Relaxed surfaces of Eu2H3I (P-3m1)

Miller indices refer to the conventional cell with roughly a = 4.1 Å, c = 7.5 Å. A slab's termination, or an adsorbate's site, needn't be the most stable one. Unless it was free, the lattice is the bulk crystal's, which may come from another functional.

A (0001) slab (8 Eu, 12 H and 4 I atoms, net moment 56 μB), relaxed in r2SCAN:
24
Lattice="4.1317 0 0 0 7.1563 0 0 0 30.4648" pbc="T T F"
I 0 7.002 7.835
Eu 2.066 1.083 10.069
Eu 0 4.838 10.222
H 0 2.427 10.272
H 2.066 5.929 10.537
H 0 0.003 11.489
H 2.066 3.596 11.491
H 2.066 1.177 12.491
H 0 4.793 12.587
Eu 0 2.376 12.737
Eu 2.066 5.973 12.883
I 2.066 3.54 15.213
I 0 0.038 15.252
Eu 0 4.761 17.582
Eu 2.066 1.202 17.728
H 2.066 5.941 17.877
H 0 2.401 17.973
H 2.066 3.575 18.976
H 0 7.138 18.974
H 0 4.805 19.928
H 2.066 1.152 20.193
Eu 2.066 5.897 20.243
Eu 0 2.495 20.395
I 2.066 3.732 22.629

A (10-11) slab (16 Eu, 24 H and 8 I atoms, net moment 112 μB), relaxed in r2SCAN:
48
Lattice="8.2633 0 0 2.0658 8.312 0 0 0 28.3785" pbc="T T F"
H 0.006 0.014 8.272
H 4.279 6.907 8.436
H 8.121 6.906 8.451
I 4.12 3.338 9.097
I 8.292 3.442 9.155
Eu 2.079 6.135 9.221
Eu 6.192 5.989 9.433
Eu 1.937 0.66 9.486
Eu 6.334 0.664 9.476
H 6.201 8.242 10.152
H 2.068 8.194 10.554
H 4.226 6.808 11.018
H 8.17 6.817 11.042
H 2.071 5.353 11.522
H 6.194 5.273 11.65
I 6.198 1.859 12.549
Eu 4.099 4.533 12.498
Eu 8.297 4.543 12.497
I 2.065 1.845 12.582
Eu 6.2 7.461 12.617
Eu 2.061 7.429 12.706
H 4.14 6.671 13.599
H 8.253 6.678 13.605
H 2.063 5.201 14.111
H 6.2 5.262 14.268
H 4.123 3.792 14.779
H 8.274 3.785 14.773
Eu 6.202 3.034 15.673
I 4.133 0.306 15.796
I 8.263 0.292 15.829
Eu 2.063 3.002 15.761
Eu 4.164 5.93 15.881
Eu 8.23 5.92 15.881
H 2.069 5.19 16.728
H 6.192 5.11 16.857
H 8.356 3.646 17.336
H 4.037 3.655 17.36
H 6.196 2.268 17.825
H 2.062 2.221 18.227
Eu 4.26 1.491 18.892
Eu 8.126 1.486 18.903
Eu 2.071 4.474 18.945
Eu 6.184 4.328 19.157
I 8.235 7.02 19.224
I 4.143 7.124 19.281
H 3.984 3.556 19.942
H 8.406 3.557 19.928
H 6.192 2.137 20.106

A (11-22) slab (12 Eu, 18 H and 6 I atoms, net moment 84 μB), relaxed in r2SCAN:
36
Lattice="7.1563 0 0 0 8.5649 0 0 0 25.7942" pbc="T T F"
H 6.127 4.843 7.852
Eu 1.245 4.389 8.01
I 7.073 1.391 8.117
H 3.559 5.397 8.629
H 1.031 6.451 8.924
Eu 5.887 6.762 9.136
Eu 4.844 3.456 9.545
H 2.424 3.59 9.776
I 3.54 0.379 10.05
H 0.046 4.507 10.162
H 4.837 5.516 10.799
Eu 2.429 5.784 10.832
Eu 1.172 2.383 11.34
H 5.976 2.69 11.48
H 3.626 3.589 12.033
I 7.155 7.857 11.997
H 1.214 4.496 12.495
Eu 5.996 4.734 12.731
Eu 4.739 1.434 13.063
H 2.364 1.672 13.299
H 7.108 2.579 13.761
I 3.579 6.875 13.798
H 4.759 3.477 14.314
Eu 2.406 3.785 14.454
Eu 1.149 0.384 14.962
H 5.897 0.652 14.995
H 3.532 1.66 15.632
I 0.038 5.788 15.744
H 1.154 2.577 16.018
Eu 5.891 2.712 16.25
Eu 4.847 7.97 16.658
H 2.547 8.281 16.87
H 0.02 0.771 17.165
I 3.662 4.777 17.678
Eu 2.333 1.779 17.784
H 4.608 1.324 17.942

A (10-12) slab (16 Eu, 24 H and 8 I atoms, net moment 112 μB), relaxed in r2SCAN:
48
Lattice="8.2633 0 0 0 10.3681 0 0 0 25.8166" pbc="T T F"
I 2.031 5.449 7.543
H 6.15 8.644 7.992
H 2.272 8.981 8.021
H 0.027 10.272 8.301
Eu 0.171 7.913 8.538
Eu 4.088 7.701 8.658
Eu 6.34 0.04 9.628
Eu 1.948 0.2 9.654
H 4.114 9.6 10.028
I 4.168 2.767 10.101
I 8.193 2.827 10.23
H 2.159 7.937 10.346
H 8.196 6.404 10.438
H 0.036 9.408 10.439
H 4.156 6.289 10.489
H 6.07 8.007 10.545
Eu 2.03 5.305 10.965
Eu 6.186 5.291 11.233
Eu 4.121 8.036 12.167
Eu 8.211 7.992 12.264
H 2.045 6.974 12.721
I 2.044 0.23 12.913
I 6.176 0.259 12.903
H 2.031 3.873 12.907
H 4.111 5.425 12.923
H 8.242 5.433 12.894
H 6.162 6.984 12.91
H 6.176 3.884 13.095
Eu 8.253 2.822 13.649
Eu 4.079 2.865 13.553
Eu 2.054 5.567 14.584
Eu 6.162 5.553 14.852
H 1.938 2.85 15.271
H 0.025 4.568 15.328
H 4.168 1.449 15.377
H 4.065 4.454 15.379
H 6.291 2.92 15.471
I 4.061 8.03 15.587
I 0.036 8.091 15.716
H 8.246 1.258 15.789
Eu 6.079 0.29 16.162
Eu 2.209 0.449 16.188
Eu 8.219 3.157 17.159
Eu 4.302 2.945 17.278
H 4.158 0.585 17.515
H 6.404 1.877 17.796
H 2.019 2.214 17.824
I 6.163 5.409 18.273

A (01-11) slab (16 Eu, 24 H and 8 I atoms, net moment 112 μB), relaxed in r2SCAN:
48
Lattice="8.2633 0 0 -2.0658 8.312 0 0 0 28.3785" pbc="T T F"
H 0.01 1.383 7.041
Eu 1.902 1.805 8.304
Eu 6.361 1.764 8.291
H 4.125 1.176 8.407
I 6.183 4.817 9.208
I 2.077 4.873 9.238
H -0.075 8.015 9.275
H 4.199 7.988 9.276
H -0.004 1.787 9.643
Eu 2.062 8.135 10.388
Eu 6.195 7.917 10.493
H 5.856 1.679 10.744
H 2.392 1.696 10.762
Eu 0.004 3.325 11.418
Eu 4.131 3.33 11.462
H -0.004 1.115 12.398
H 4.133 1.103 12.487
I 0.03 6.46 12.591
I 4.102 6.462 12.61
H 2.045 3.521 12.665
H 6.221 3.515 12.658
Eu 2.074 1.378 13.678
Eu 6.188 1.373 13.694
H -0.003 3.044 14.216
H 4.135 3.117 14.162
Eu 2.057 4.784 14.701
Eu 6.207 4.788 14.685
H 2.087 2.64 15.713
H 6.174 2.646 15.721
I 2.036 8.013 15.787
I 6.227 8.011 15.769
H -0.002 5.058 15.891
H 4.136 5.046 15.981
Eu 0 2.831 16.916
Eu 4.128 2.836 16.96
H 1.74 4.465 17.617
H 6.539 4.483 17.635
Eu 4.134 6.557 17.886
Eu 0.004 6.338 17.99
H 4.136 4.375 18.735
I 2.055 1.288 19.141
H 2.141 6.458 19.103
H 6.131 6.485 19.103
I 6.212 1.344 19.17
H 0.006 4.985 19.971
Eu 2.229 4.356 20.075
Eu 6.034 4.397 20.088
H 4.122 4.778 21.337

A (01-11) slab (8 Eu, 12 H and 4 I atoms, net moment 56 μB), relaxed in r2SCAN with the first 9 atoms held:
24
Lattice="4.1317 0 0 -2.0658 8.312 0 0 0 27.8759" pbc="T T F"
H 0 1.101 12.491
I 0 6.466 12.574
H 2.066 3.52 12.658
Eu 2.066 1.364 13.687
H 0 3.081 14.189
Eu 2.066 4.797 14.692
H 2.066 2.641 15.72
I 2.066 8.007 15.804
H 0 5.06 15.888
H 0 0.579 7.876
Eu 2.066 1.665 8.45
I 2.066 4.796 9.25
H 0 7.947 9.442
H 0 1.948 9.642
Eu 2.066 8.047 10.419
H 2.066 1.626 11.026
Eu 0 3.287 11.448
Eu 0 2.872 16.945
H 2.066 4.55 17.463
Eu 0 6.404 17.881
H 0 4.304 18.937
I 2.066 1.276 19.114
H 2.066 6.441 19.104
Eu 2.066 4.324 19.995
